Relaxed point defects in Ge3F8 (P21/c)

Each is one defect in a periodic cell, named by the atoms that it adds and removes. Nearby atoms may have rearranged, and its site needn't be the most stable one. Unless it was free, the lattice is the bulk crystal's, which may come from another functional.

As in place of one Ge atom (AsF64Ge23, charge +1), loosely relaxed in r2SCAN+rVV10:
88
Lattice="0 -10.077 0 9.7193 -5.0385 -0.0039 0.1651 0 11.6969" pbc="T T T"
Ge 9.667 -10.032 0.015
Ge 0.014 -10.028 0.06
F 6.286 -9.139 0.419
F 1.457 -9.086 0.493
F 6.233 -4.111 0.482
F 1.435 -4.014 0.534
F 5.633 -11.638 0.657
F 5.596 -6.599 0.673
F 0.829 -6.495 0.687
F 0.814 -1.523 0.688
F 4.122 -9.797 1.618
F 8.966 -9.773 1.646
F 4.018 -4.838 1.63
Ge 2.221 -2.415 1.749
Ge 2.428 -6.855 1.843
F 9.104 -4.752 1.794
Ge 7.078 -12.194 1.958
Ge 7.092 -7.136 1.964
F 6.543 -10.532 2.895
F 1.712 -10.363 2.95
F 6.539 -5.483 2.908
F 1.697 -5.39 2.898
F 0.79 -2.921 2.926
F 0.806 -7.99 2.996
F 5.66 -8 2.951
F 5.664 -2.974 2.97
As 0.397 -9.545 3.758
Ge 5.096 -9.667 3.851
Ge 0.215 -4.568 3.931
Ge 5.146 -4.622 3.97
F 8.133 -12.381 4.215
F 8.106 -7.284 4.227
F 3.232 -7.226 4.169
F 3.22 -2.243 4.152
F 1.688 -9.071 5.102
F 6.574 -9.119 5.179
F 6.611 -4.104 5.215
F 1.676 -4.022 5.185
F 5.976 -11.686 5.425
F 1.063 -6.581 5.358
F 5.92 -6.629 5.42
F 1.075 -1.512 5.361
Ge 2.535 -7.484 5.813
Ge 2.526 -2.477 5.794
Ge 7.425 -12.63 5.859
Ge 7.369 -7.589 5.85
F 3.944 -8.488 6.223
F 3.959 -3.448 6.246
F 8.87 -13.599 6.286
F 8.829 -8.529 6.297
F 3.356 -11.027 6.442
F 8.243 -11.092 6.512
F 3.319 -5.971 6.486
F 8.152 -6.049 6.545
F 1.783 -7.837 7.411
F 6.722 -12.899 7.507
F 6.65 -7.893 7.491
F 1.817 -2.733 7.45
Ge 4.81 -10.533 7.78
Ge 9.663 -10.529 7.827
Ge 4.785 -5.495 7.837
Ge 9.614 -5.499 7.827
F 4.24 -12.208 8.694
F 3.324 -9.7 8.739
F 4.167 -7.152 8.717
F 9.119 -12.187 8.787
F 8.204 -9.687 8.806
F 9.046 -7.148 8.783
F 3.315 -4.62 8.765
F 8.207 -4.621 8.852
Ge 2.744 -2.932 9.611
Ge 7.633 -13.019 9.728
Ge 2.731 -8.071 9.67
Ge 7.575 -8.039 9.683
F 5.73 -10.378 10.046
F 0.865 -10.325 10.116
F 5.693 -5.358 10.065
F 0.918 -5.227 10.13
F 4.188 -8.566 10.996
F 4.153 -3.546 11.044
F 9.06 -13.545 11.146
F 9.059 -8.498 11.07
F 3.56 -11.059 11.236
F 8.427 -11.016 11.24
F 3.51 -6.034 11.287
F 8.431 -5.928 11.407
Ge 5.002 -10.094 11.683
Ge 4.978 -5.062 11.691

As in place of one Ge atom (AsF64Ge23, charge -1), loosely relaxed in r2SCAN+rVV10:
88
Lattice="0 -10.077 0 9.7193 -5.0385 -0.0039 0.1651 0 11.6969" pbc="T T T"
As 9.715 -15.07 0.045
Ge 4.886 -5.042 0.005
F 6.398 -9.133 0.399
F 1.478 -4.146 0.424
F 6.34 -4.081 0.45
F 2.006 -8.762 0.469
F 0.743 -6.618 0.617
F 0.906 -1.625 0.605
F 5.681 -11.602 0.652
F 5.689 -6.556 0.661
F 8.99 -9.787 1.582
F 4.232 -9.724 1.594
F 4.161 -4.715 1.635
Ge 2.292 -7.397 1.723
Ge 7.117 -12.123 1.975
Ge 2.233 -2.174 1.97
Ge 7.2 -7.055 2.069
F 8.815 -5.281 2.24
F 0.785 -8.16 2.777
F 1.674 -10.572 2.865
F 6.551 -10.483 2.885
F 6.397 -5.481 2.941
F 5.648 -2.907 2.912
F 5.674 -7.99 2.985
F 1.667 -5.395 2.952
F 0.767 -2.933 2.952
Ge 0.14 -9.754 3.818
Ge 5.058 -9.597 3.829
Ge 0.266 -4.683 3.849
Ge 4.963 -4.543 3.816
F 8.067 -12.337 4.172
F 8.025 -7.222 4.217
F 3.328 -7.325 4.278
F 3.214 -2.288 4.259
F 6.499 -4.037 5.149
F 6.532 -9.082 5.197
F 5.883 -11.616 5.326
F 1.801 -9.14 5.251
F 1.67 -4.083 5.262
F 1.08 -6.66 5.396
F 5.865 -6.601 5.445
F 1.033 -1.6 5.453
Ge 7.309 -12.587 5.797
Ge 2.533 -7.613 5.856
Ge 7.314 -7.552 5.857
Ge 2.474 -2.552 5.886
F 8.744 -13.529 6.303
F 8.781 -8.465 6.291
F 3.934 -3.491 6.342
F 8.131 -11.036 6.436
F 3.998 -8.522 6.401
F 3.293 -11.082 6.526
F 3.306 -6.025 6.516
F 8.105 -5.984 6.496
F 6.549 -12.824 7.413
F 1.801 -7.812 7.517
F 6.631 -7.827 7.512
F 1.779 -2.805 7.543
Ge 9.619 -10.525 7.73
Ge 9.534 -5.37 7.744
Ge 4.76 -10.501 7.776
Ge 4.759 -5.445 7.76
F 8.984 -12.118 8.649
F 8.219 -9.611 8.74
F 4.232 -7.1 8.715
F 9.037 -7.055 8.731
F 8.092 -4.581 8.733
F 4.196 -12.172 8.752
F 3.34 -9.664 8.793
F 3.328 -4.614 8.808
Ge 7.529 -12.95 9.686
Ge 2.816 -7.97 9.712
Ge 7.645 -7.989 9.702
Ge 2.77 -2.958 9.721
F 5.815 -10.396 10.026
F 0.892 -5.352 10.028
F 0.907 -10.274 10.13
F 5.763 -5.316 10.066
F 8.942 -13.442 10.832
F 4.404 -8.498 10.903
F 9.154 -8.513 10.98
F 4.247 -3.501 11.035
F 3.625 -10.963 11.235
F 8.403 -10.964 11.192
F 3.593 -5.996 11.267
F 8.473 -5.976 11.276
Ge 5.099 -10.045 11.65
Ge 0.171 -5.048 11.66

As in place of one Ge atom (AsF64Ge23, charge -3), loosely relaxed in r2SCAN+rVV10:
88
Lattice="0 -10.077 0 9.7193 -5.0385 -0.0039 0.1651 0 11.6969" pbc="T T T"
Ge 4.902 -10.053 0.06
F 6.415 -3.988 0.316
F 1.488 -9.153 0.376
F 5.823 -6.493 0.361
F 1.438 -4.083 0.432
F 6.355 -9.162 0.533
F 0.934 -6.563 0.468
F 0.617 -1.498 0.607
F 5.63 -11.607 0.776
F 8.904 -14.634 1.372
F 9.031 -9.94 1.599
F 4.335 -4.792 1.603
F 4.105 -9.77 1.679
Ge 7.206 -12.048 2.036
Ge 2.261 -7.215 1.981
Ge 2.335 -2.386 2.035
Ge 8.155 -6.837 2.402
F 0.724 -7.691 2.767
F 6.765 -5.445 2.92
F 0.808 -3.087 2.94
F 5.824 -3.026 2.919
F 1.558 -10.633 2.998
F 6.523 -10.515 2.99
F 1.919 -5.448 2.959
F 5.556 -8.041 3.103
Ge 5.14 -4.711 3.633
F 3.324 -2.83 3.594
As 9.61 -5.194 3.727
Ge 4.936 -9.569 3.793
Ge 0.371 -4.996 4.032
F 8.053 -12.342 4.23
F 7.881 -7.572 4.32
F 3.125 -7.506 4.271
F 0.24 -1.258 5.113
F 6.557 -4.13 5.223
F 1.47 -4.235 5.319
F 5.861 -11.76 5.43
F 6.364 -9.202 5.445
F 0.988 -6.744 5.382
F 5.797 -6.665 5.47
F 1.739 -9.251 5.597
Ge 2.526 -2.399 5.822
Ge 7.324 -12.669 5.854
Ge 2.449 -7.677 5.949
Ge 7.156 -7.675 6.009
F 8.776 -13.6 6.328
F 3.946 -3.569 6.34
F 8.675 -8.52 6.443
F 3.191 -6.004 6.411
F 8.109 -11.1 6.498
F 4.001 -8.386 6.486
F 7.927 -6.081 6.605
F 3.608 -10.91 6.666
F 6.619 -12.929 7.518
F 1.755 -7.669 7.628
Ge 4.645 -5.236 7.572
F 6.493 -7.851 7.665
Ge 9.549 -5.523 7.707
F 1.825 -2.581 7.743
Ge 9.535 -10.424 7.846
Ge 4.901 -10.373 7.881
F 8.999 -12.101 8.7
F 8.205 -4.578 8.73
F 3.256 -4.527 8.718
F 4.258 -12.126 8.812
F 8.983 -7.126 8.774
F 4.189 -7.001 8.771
F 8.136 -9.615 8.862
F 3.439 -9.539 8.865
Ge 2.71 -2.814 9.621
Ge 7.59 -13.038 9.701
Ge 2.865 -7.841 9.785
F 0.963 -10.387 9.936
Ge 7.583 -7.882 9.922
F 5.79 -5.097 9.861
F 0.856 -5.208 9.984
F 5.842 -10.387 10.163
F 9.226 -13.528 10.808
F 8.429 -5.901 11.024
F 4.339 -8.487 11.073
F 9.069 -8.523 11.091
F 4.264 -3.491 11.089
F 8.463 -11.052 11.187
F 3.647 -5.925 11.175
F 3.615 -10.954 11.262
Ge 0.199 -10.052 11.542
Ge 5.16 -5.012 11.568
Ge 0.182 -5.063 11.665

As in place of one Ge atom (AsF64Ge23, charge -2, atomic moments summing to 0.6 μB), loosely relaxed in r2SCAN+rVV10:
88
Lattice="0 -10.077 0 9.7193 -5.0385 -0.0039 0.1651 0 11.6969" pbc="T T T"
Ge 4.905 -10.032 0.089
F 1.456 -9.18 0.41
F 6.381 -4.024 0.423
F 0.86 -6.578 0.538
F 1.448 -4.097 0.462
F 6.346 -9.089 0.593
F 5.717 -6.51 0.632
F 0.647 -1.552 0.63
F 5.7 -11.564 0.774
F 8.896 -4.637 1.456
F 8.979 -9.882 1.572
F 4.225 -4.69 1.621
F 4.154 -9.771 1.732
Ge 2.275 -2.434 1.866
Ge 7.257 -12.066 2.045
Ge 2.203 -7.274 2.006
Ge 7.142 -7.083 2.008
F 0.729 -7.86 2.833
F 6.572 -5.481 2.847
F 5.841 -13.045 2.929
F 1.818 -5.498 2.936
F 0.837 -3.084 2.932
F 1.613 -10.602 3.036
F 6.564 -10.455 2.997
F 5.639 -7.956 2.991
F 3.409 -2.974 3.489
Ge 4.915 -4.511 3.695
As 9.684 -5.257 3.773
Ge 5.036 -9.6 3.862
Ge 0.335 -4.857 3.992
F 8.079 -12.323 4.222
F 3.201 -7.448 4.276
F 7.885 -7.349 4.27
F 6.562 -4.086 5.201
F 0.366 -1.285 5.153
F 6.436 -9.133 5.312
F 1.524 -4.215 5.277
F 5.889 -11.699 5.4
F 1.024 -6.733 5.409
F 1.787 -9.245 5.502
F 5.786 -6.636 5.503
Ge 7.339 -12.655 5.842
Ge 2.609 -2.418 5.802
Ge 2.475 -7.674 5.931
Ge 7.227 -7.586 5.934
F 8.796 -13.583 6.323
F 8.725 -8.481 6.336
F 4.038 -3.619 6.348
F 8.138 -11.084 6.495
F 4.022 -8.402 6.472
F 3.209 -6.005 6.467
F 7.985 -6.016 6.595
F 3.614 -10.887 6.713
F 6.632 -12.889 7.499
F 6.581 -7.865 7.596
F 1.774 -7.75 7.614
Ge 4.678 -5.256 7.559
F 1.867 -2.62 7.643
Ge 9.574 -5.449 7.741
Ge 9.601 -10.495 7.789
Ge 4.914 -10.355 7.906
F 9.033 -12.133 8.708
F 9.025 -7.132 8.734
F 3.307 -4.513 8.745
F 4.295 -12.107 8.824
F 8.193 -9.634 8.795
F 4.194 -7.031 8.799
F 8.193 -4.58 8.763
F 3.442 -9.555 8.909
Ge 2.723 -2.816 9.56
Ge 7.613 -13.021 9.729
Ge 2.849 -7.87 9.772
Ge 7.608 -7.949 9.751
F 0.902 -10.389 9.989
F 0.902 -5.26 10.011
F 5.843 -5.246 10.022
F 5.872 -10.307 10.201
F 9.16 -13.561 10.894
F 9.094 -8.549 11.032
F 4.277 -3.46 11.05
F 4.317 -8.475 11.139
F 8.401 -5.96 11.11
F 8.451 -11.057 11.167
F 3.638 -10.963 11.311
F 3.648 -5.929 11.252
Ge 9.879 -5.056 11.614
Ge 5.104 -4.966 11.632
Ge 0.171 -5.067 11.656

As in place of one Ge atom (AsF64Ge23, atomic moments summing to 0.8 μB), loosely relaxed in r2SCAN+rVV10:
88
Lattice="0 -10.077 0 9.7193 -5.0385 -0.0039 0.1651 0 11.6969" pbc="T T T"
Ge 9.667 -10.071 0
Ge 4.825 -5.054 0.001
F 6.304 -9.12 0.399
F 6.289 -4.113 0.423
F 1.469 -4.111 0.523
F 1.516 -8.967 0.582
F 5.64 -11.605 0.662
F 0.727 -6.591 0.662
F 5.613 -6.59 0.668
F 0.891 -1.612 0.664
F 8.967 -9.787 1.62
F 4.141 -9.742 1.627
F 4.102 -4.746 1.636
Ge 2.234 -2.514 1.693
Ge 2.221 -7.317 1.768
Ge 7.088 -12.131 1.975
Ge 7.087 -7.116 2.01
F 9.004 -5.038 2.374
F 6.533 -10.485 2.886
F 1.646 -5.572 2.891
F 6.464 -5.466 2.894
F 0.857 -3.04 2.919
F 5.664 -2.929 2.932
F 0.697 -8.106 3.047
F 5.654 -7.977 2.965
F 1.668 -10.418 3.055
As 0.268 -9.72 3.842
Ge 5.068 -9.637 3.878
Ge 0.324 -4.72 3.935
Ge 5.067 -4.572 3.905
F 8.089 -12.29 4.194
F 3.269 -7.337 4.206
F 8.084 -7.22 4.199
F 3.304 -2.265 4.205
F 6.56 -9.061 5.179
F 1.791 -4.098 5.175
F 6.583 -4.037 5.151
F 1.773 -9.106 5.303
F 5.912 -11.618 5.366
F 1.107 -6.608 5.416
F 5.92 -6.561 5.387
F 1.093 -1.625 5.404
Ge 7.359 -12.563 5.826
Ge 2.564 -7.571 5.845
Ge 7.36 -7.528 5.834
Ge 2.573 -2.53 5.815
F 8.813 -13.495 6.291
F 4.023 -8.502 6.332
F 8.812 -8.47 6.282
F 4.011 -3.484 6.307
F 3.356 -11.071 6.497
F 8.134 -11.009 6.495
F 3.374 -6.019 6.473
F 8.173 -5.974 6.477
F 6.616 -12.854 7.44
F 1.852 -7.784 7.516
F 6.649 -7.767 7.474
F 1.85 -2.816 7.471
Ge 9.613 -5.378 7.748
Ge 4.813 -10.504 7.81
Ge 9.58 -10.428 7.792
Ge 4.812 -5.492 7.793
F 4.222 -12.196 8.725
F 9.026 -12.103 8.716
F 4.218 -7.14 8.724
F 9.105 -7.058 8.728
F 3.337 -9.67 8.761
F 8.217 -9.577 8.799
F 3.33 -4.64 8.762
F 8.182 -4.575 8.753
Ge 2.746 -8.002 9.636
Ge 2.742 -2.972 9.588
Ge 7.597 -12.958 9.713
Ge 7.682 -7.812 9.799
F 5.707 -10.375 10.041
F 0.964 -10.267 10.048
F 5.694 -5.362 10.06
F 0.919 -5.296 10.123
F 9.025 -13.471 10.943
F 4.208 -8.536 11.002
F 4.173 -3.537 11.028
F 9.155 -8.488 11.05
F 8.4 -6.064 11.144
F 8.38 -10.972 11.209
F 3.553 -11.022 11.273
F 3.521 -6.019 11.307
Ge 0.168 -10.05 11.644
Ge 5.005 -10.064 11.683

As in place of one Ge atom (AsF64Ge23, charge +1), loosely relaxed in HSE06:
88
Lattice="0 -10.077 0 9.7193 -5.0385 -0.0039 0.1651 0 11.6969" pbc="T T T"
Ge 4.832 -10.081 0.005
Ge 0.001 -5.036 0
F 6.327 -4.08 0.439
F 1.419 -4.045 0.415
F 1.412 -9.201 0.467
F 6.274 -9.137 0.465
F 5.697 -6.57 0.623
F 0.694 -1.475 0.627
F 5.638 -11.62 0.652
F 0.857 -6.546 0.671
F 8.989 -4.73 1.542
F 4.114 -9.833 1.649
F 9.013 -9.797 1.641
F 4.162 -4.776 1.627
Ge 7.106 -12.156 1.922
Ge 7.094 -7.19 1.972
Ge 2.317 -7.026 2.025
Ge 2.359 -2.087 2.179
F 1.691 -10.49 2.933
F 6.54 -10.508 2.896
F 5.639 -7.99 2.943
F 6.585 -5.488 2.89
F 1.709 -5.404 2.927
F 5.69 -2.957 2.947
F 0.868 -7.966 2.953
F 0.816 -2.913 2.979
Ge 5.097 -9.666 3.864
Ge 0.211 -4.585 3.878
Ge 5.157 -4.631 3.863
Ge 0.287 -9.565 3.963
F 8.122 -12.333 4.19
F 8.073 -7.329 4.192
F 3.234 -7.244 4.221
F 3.171 -2.228 4.186
F 1.732 -9.068 5.212
F 6.551 -9.129 5.182
F 6.594 -4.064 5.208
F 1.674 -4.023 5.205
F 5.946 -11.675 5.436
F 1.077 -6.594 5.417
F 5.924 -6.627 5.398
F 1.049 -1.538 5.416
Ge 7.41 -12.603 5.813
Ge 7.351 -7.6 5.824
Ge 2.536 -7.511 5.867
Ge 2.476 -2.509 5.881
F 8.837 -13.573 6.277
F 3.963 -8.484 6.291
F 8.81 -8.517 6.274
F 3.941 -3.437 6.255
F 8.212 -11.088 6.487
F 3.293 -11.048 6.484
F 3.336 -5.982 6.51
F 8.155 -6.043 6.479
F 6.714 -12.883 7.506
F 6.652 -7.867 7.47
F 1.814 -7.783 7.499
F 1.764 -2.78 7.503
Ge 9.599 -5.544 7.729
Ge 4.731 -10.484 7.831
Ge 9.676 -10.526 7.815
Ge 4.789 -5.445 7.829
F 4.196 -12.156 8.745
F 9.071 -12.198 8.715
F 4.248 -7.123 8.748
F 9.018 -7.146 8.738
F 8.177 -9.707 8.765
F 3.303 -9.624 8.802
F 3.346 -4.604 8.796
F 8.194 -4.621 8.759
Ge 7.53 -13.025 9.517
Ge 7.57 -8.085 9.665
Ge 2.793 -7.923 9.719
Ge 2.78 -2.956 9.772
F 5.772 -5.28 10.042
F 0.896 -10.382 10.148
F 5.725 -10.337 10.065
F 0.873 -5.314 10.051
F 9.029 -8.566 11.021
F 4.248 -3.493 11.04
F 9.191 -13.637 11.063
F 4.19 -8.543 11.068
F 3.612 -5.975 11.227
F 8.472 -5.912 11.223
F 8.468 -11.067 11.277
F 3.559 -11.032 11.252
Ge 5.054 -5.032 11.687
As 0.165 0.001 11.695

As in place of one Ge atom (AsF64Ge23, charge -1), loosely relaxed in HSE06:
88
Lattice="0 -10.077 0 9.7193 -5.0385 -0.0039 0.1651 0 11.6969" pbc="T T T"
Ge 4.89 -5.042 0.004
As 0.009 -10.032 0.054
F 6.385 -9.128 0.387
F 1.465 -4.136 0.408
F 6.335 -4.079 0.438
F 1.989 -8.758 0.467
F 5.688 -11.596 0.643
F 0.744 -6.598 0.614
F 0.909 -1.608 0.59
F 5.698 -6.548 0.659
F 8.997 -9.783 1.581
F 4.231 -9.727 1.594
F 4.165 -4.717 1.633
Ge 2.273 -7.394 1.732
Ge 7.119 -12.121 1.976
Ge 2.222 -2.165 1.97
Ge 7.197 -7.052 2.079
F 8.823 -5.28 2.233
F 0.767 -8.161 2.767
F 1.68 -10.576 2.864
F 6.551 -10.484 2.887
F 6.388 -5.485 2.948
F 5.647 -2.908 2.907
F 5.676 -7.989 2.98
F 1.684 -5.38 2.957
F 0.76 -2.932 2.952
Ge 0.144 -9.753 3.805
Ge 5.058 -9.599 3.826
Ge 0.27 -4.686 3.846
Ge 4.958 -4.537 3.812
F 8.062 -12.34 4.173
F 8.021 -7.231 4.217
F 3.327 -7.318 4.287
F 3.202 -2.288 4.261
F 6.524 -9.076 5.201
F 6.49 -4.027 5.151
F 5.888 -11.612 5.334
F 1.804 -9.128 5.261
F 1.664 -4.072 5.269
F 1.092 -6.654 5.407
F 5.876 -6.596 5.461
F 1.04 -1.595 5.47
Ge 7.308 -12.586 5.796
Ge 2.537 -7.611 5.861
Ge 7.315 -7.557 5.856
Ge 2.475 -2.55 5.89
F 8.738 -13.533 6.292
F 8.776 -8.47 6.281
F 3.929 -3.491 6.338
F 8.14 -11.048 6.431
F 4 -8.521 6.399
F 3.299 -11.09 6.528
F 3.312 -6.031 6.526
F 8.115 -5.996 6.487
F 6.561 -12.821 7.414
F 1.81 -7.809 7.522
F 6.639 -7.825 7.51
F 1.787 -2.805 7.545
Ge 9.622 -10.531 7.73
Ge 9.536 -5.371 7.73
Ge 4.754 -10.502 7.78
Ge 4.759 -5.443 7.766
F 8.985 -12.123 8.653
F 8.217 -9.612 8.731
F 4.238 -7.099 8.722
F 9.039 -7.051 8.729
F 8.095 -4.582 8.724
F 4.198 -12.172 8.755
F 3.334 -9.662 8.793
F 3.327 -4.614 8.809
Ge 7.532 -12.957 9.691
Ge 2.815 -7.969 9.714
Ge 7.638 -7.995 9.692
Ge 2.77 -2.959 9.722
F 5.809 -10.401 10.025
F 0.883 -5.349 10.026
F 0.902 -10.278 10.132
F 5.76 -5.313 10.066
F 8.943 -13.471 10.843
F 4.403 -8.507 10.901
F 9.141 -8.525 10.97
F 4.241 -3.513 11.039
F 3.63 -10.97 11.243
F 8.41 -10.972 11.195
F 3.602 -6.001 11.28
F 8.489 -5.98 11.281
Ge 5.095 -10.049 11.648
Ge 0.167 -5.047 11.658

As in place of one Ge atom (AsF64Ge23, atomic moments summing to 0.8 μB), loosely relaxed in HSE06:
88
Lattice="0 -10.077 0 9.7193 -5.0385 -0.0039 0.1651 0 11.6969" pbc="T T T"
Ge 0.028 -5.054 0.022
Ge 4.817 -5.044 0.036
F 1.445 -9.172 0.41
F 6.315 -9.098 0.383
F 6.284 -4.116 0.434
F 1.463 -4.113 0.481
F 5.664 -11.578 0.662
F 0.777 -6.595 0.7
F 5.533 -6.577 0.785
F 0.887 -1.615 0.868
F 8.962 -4.844 1.429
F 4.158 -9.77 1.631
F 8.98 -9.813 1.618
F 4.104 -4.696 1.661
Ge 7.117 -12.16 2.008
Ge 2.284 -7.094 2.017
Ge 7.08 -7.118 2.029
Ge 2.335 -2.147 2.07
F 6.569 -10.495 2.899
F 6.557 -5.426 2.927
F 1.785 -10.516 2.992
F 0.859 -8.045 2.951
F 5.656 -8 2.988
F 1.684 -5.473 2.961
F 5.666 -2.921 2.958
F 0.862 -2.977 3.051
Ge 5.098 -9.687 3.899
Ge 5.108 -4.591 3.912
Ge 0.351 -9.684 3.973
Ge 0.266 -4.602 3.975
F 8.1 -12.369 4.179
F 3.239 -7.282 4.18
F 8.057 -7.289 4.211
F 3.242 -2.261 4.288
F 1.735 -9.08 5.24
F 6.555 -9.119 5.177
F 6.557 -4.04 5.205
F 5.889 -6.596 5.339
F 1.69 -4.024 5.29
F 5.951 -11.632 5.352
F 1.112 -6.61 5.408
F 1.087 -1.518 5.481
Ge 7.391 -12.58 5.834
Ge 7.303 -7.569 5.837
Ge 2.575 -7.522 5.846
Ge 2.526 -2.487 5.929
F 4.003 -8.5 6.231
F 8.82 -13.575 6.285
F 8.781 -8.453 6.301
F 8.242 -11.065 6.409
F 3.955 -3.465 6.362
F 3.371 -11.055 6.544
F 3.386 -5.997 6.465
F 8.074 -5.987 6.472
F 6.564 -7.807 7.436
F 6.658 -12.798 7.453
F 1.889 -7.795 7.496
F 1.79 -2.741 7.552
Ge 9.611 -10.415 7.831
Ge 9.38 -5.439 7.845
Ge 4.908 -10.562 7.859
Ge 4.809 -5.416 7.856
F 9.133 -12.181 8.73
F 8.168 -9.77 8.73
F 4.213 -7.082 8.719
F 8.073 -4.602 8.748
F 4.226 -12.182 8.787
F 3.506 -9.597 8.766
F 9.051 -6.99 8.765
F 3.321 -4.598 8.807
F 0.962 -9.974 8.98
Ge 2.758 -7.991 9.603
Ge 2.772 -2.951 9.742
Ge 7.709 -12.726 9.874
F 5.734 -10.4 10.065
Ge 7.506 -7.819 10.055
F 5.674 -5.377 10.093
F 0.903 -5.348 10.095
F 9.069 -13.516 10.981
F 9.119 -8.569 11.026
F 4.234 -8.537 11.029
F 4.216 -3.5 11.043
F 8.441 -11.04 11.223
F 7.958 -6.395 11.169
F 3.552 -11.012 11.269
F 3.526 -5.972 11.304
As 0.247 -0.101 11.612
Ge 5.007 -10.059 11.688

P in place of one Ge atom (F64Ge23P, charge +1), loosely relaxed in r2SCAN+rVV10:
88
Lattice="0 -10.077 0 9.7193 -5.0385 -0.0039 0.1651 0 11.6969" pbc="T T T"
Ge 4.822 -10.085 0.008
Ge 0.001 -5.036 -0.001
F 1.313 -9.271 0.445
F 6.34 -4.076 0.445
F 1.406 -4.015 0.426
F 6.269 -9.143 0.474
F 5.715 -6.573 0.613
F 0.627 -1.383 0.605
F 5.632 -11.632 0.652
F 0.881 -6.543 0.654
F 9.028 -4.733 1.426
F 9.004 -9.821 1.644
F 4.165 -4.783 1.626
F 4.099 -9.839 1.653
Ge 7.109 -12.161 1.916
Ge 7.117 -7.187 1.962
Ge 2.323 -7.016 2.023
Ge 2.325 -2.059 2.164
F 1.683 -10.467 2.929
F 6.535 -10.511 2.894
F 5.651 -7.984 2.937
F 0.86 -7.945 2.938
F 6.6 -5.485 2.885
F 1.711 -5.391 2.913
F 5.698 -2.962 2.954
F 0.791 -2.898 2.963
Ge 5.094 -9.661 3.865
Ge 0.278 -9.543 3.945
Ge 0.208 -4.577 3.873
Ge 5.16 -4.636 3.871
F 8.124 -12.34 4.21
F 8.086 -7.336 4.197
F 3.239 -7.234 4.216
F 3.167 -2.218 4.159
F 1.723 -9.065 5.197
F 6.56 -9.141 5.179
F 6.6 -4.081 5.218
F 1.675 -4.025 5.189
F 5.943 -11.685 5.444
F 1.065 -6.588 5.4
F 5.927 -6.635 5.392
F 1.037 -1.532 5.4
Ge 7.408 -12.613 5.84
Ge 7.358 -7.608 5.83
Ge 2.529 -7.504 5.861
Ge 2.478 -2.5 5.854
F 3.943 -3.428 6.248
F 8.849 -13.581 6.294
F 3.96 -8.477 6.297
F 8.822 -8.524 6.292
F 8.211 -11.088 6.504
F 3.287 -11.032 6.475
F 3.327 -5.971 6.513
F 8.165 -6.047 6.493
F 6.718 -12.894 7.533
F 6.648 -7.877 7.475
F 1.802 -7.778 7.494
F 1.762 -2.774 7.484
Ge 9.608 -5.565 7.746
Ge 4.729 -10.48 7.823
Ge 9.678 -10.534 7.819
Ge 4.793 -5.45 7.829
F 4.188 -12.152 8.738
F 9.097 -12.214 8.73
F 8.176 -9.719 8.778
F 3.288 -9.628 8.807
F 9.026 -7.165 8.753
F 4.235 -7.129 8.754
F 3.351 -4.603 8.799
F 8.203 -4.645 8.763
Ge 7.566 -13.053 9.536
Ge 7.564 -8.093 9.668
Ge 2.77 -7.927 9.729
Ge 2.777 -2.952 9.778
F 0.882 -5.288 10.047
F 5.786 -5.275 10.038
F 5.721 -10.331 10.066
F 0.856 -10.375 10.266
F 9.006 -8.567 11.038
F 4.255 -3.482 11.039
F 9.256 -13.723 11.084
F 4.171 -8.54 11.079
F 3.547 -11.038 11.245
F 3.616 -5.97 11.218
F 8.568 -5.839 11.244
F 8.481 -11.095 11.264
P 9.882 -15.112 11.692
Ge 5.065 -5.028 11.684

P in place of one Ge atom (F64Ge23P, charge -1), loosely relaxed in r2SCAN+rVV10:
88
Lattice="0 -10.077 0 9.7193 -5.0385 -0.0039 0.1651 0 11.6969" pbc="T T T"
Ge 4.919 -5.045 0.008
P 0.097 -0.105 0.049
F 6.426 -9.16 0.394
F 2.14 -8.624 0.351
F 1.464 -4.09 0.426
F 6.363 -4.062 0.441
F 0.838 -1.57 0.547
F 0.774 -6.566 0.645
F 5.746 -6.538 0.636
F 5.658 -11.613 0.677
F 8.985 -9.768 1.593
F 4.241 -9.688 1.581
F 4.184 -4.724 1.631
Ge 2.326 -7.364 1.707
Ge 7.112 -12.126 1.99
Ge 7.305 -7.04 2.129
Ge 2.268 -2.199 2.123
F 8.811 -5.443 2.313
F 0.789 -8.183 2.707
F 1.692 -10.573 2.87
F 6.547 -10.49 2.9
F 5.648 -2.92 2.933
F 5.69 -7.992 3.011
F 6.413 -5.484 2.96
F 1.717 -5.322 2.973
F 0.75 -2.904 2.988
Ge 0.145 -9.709 3.809
Ge 5.051 -9.571 3.82
Ge 4.984 -4.572 3.844
Ge 0.293 -4.74 3.905
F 8.069 -12.36 4.196
F 8.027 -7.237 4.225
F 3.154 -2.282 4.232
F 3.371 -7.284 4.287
F 1.832 -9.107 5.196
F 6.534 -9.099 5.212
F 6.5 -4.052 5.171
F 5.889 -11.627 5.34
F 1.092 -6.631 5.325
F 1.648 -4.061 5.294
F 5.867 -6.616 5.457
F 1.015 -1.572 5.46
Ge 7.307 -12.595 5.826
Ge 2.543 -7.585 5.845
Ge 7.309 -7.574 5.867
Ge 2.452 -2.522 5.905
F 8.745 -13.56 6.321
F 8.786 -8.462 6.296
F 3.921 -3.452 6.32
F 8.161 -11.057 6.445
F 3.992 -8.502 6.416
F 3.281 -11.055 6.509
F 3.296 -5.997 6.52
F 8.088 -5.99 6.499
F 6.558 -12.827 7.436
F 1.753 -7.782 7.462
F 6.634 -7.847 7.525
F 1.767 -2.775 7.559
Ge 9.489 -5.333 7.712
Ge 9.66 -10.558 7.756
Ge 4.735 -10.478 7.801
Ge 4.767 -5.431 7.775
F 9.021 -12.121 8.655
F 8.232 -9.626 8.74
F 4.259 -7.063 8.707
F 8.078 -4.595 8.739
F 4.189 -12.167 8.751
F 3.319 -9.661 8.813
F 9.022 -7.048 8.75
F 3.327 -4.602 8.816
Ge 7.624 -8.023 9.66
Ge 2.784 -2.956 9.742
Ge 7.594 -12.945 9.788
Ge 2.854 -7.93 9.805
F 5.833 -10.437 10.033
F 0.896 -5.324 10.041
F 5.776 -5.295 10.056
F 0.938 -10.311 10.29
F 9.026 -13.469 10.813
F 4.487 -8.486 10.847
F 9.125 -8.51 10.985
F 4.252 -3.507 11.047
F 8.424 -10.979 11.202
F 3.627 -10.935 11.238
F 3.618 -6.01 11.27
F 8.633 -5.903 11.344
Ge 5.121 -10.05 11.649
Ge 0.17 -5.023 11.676
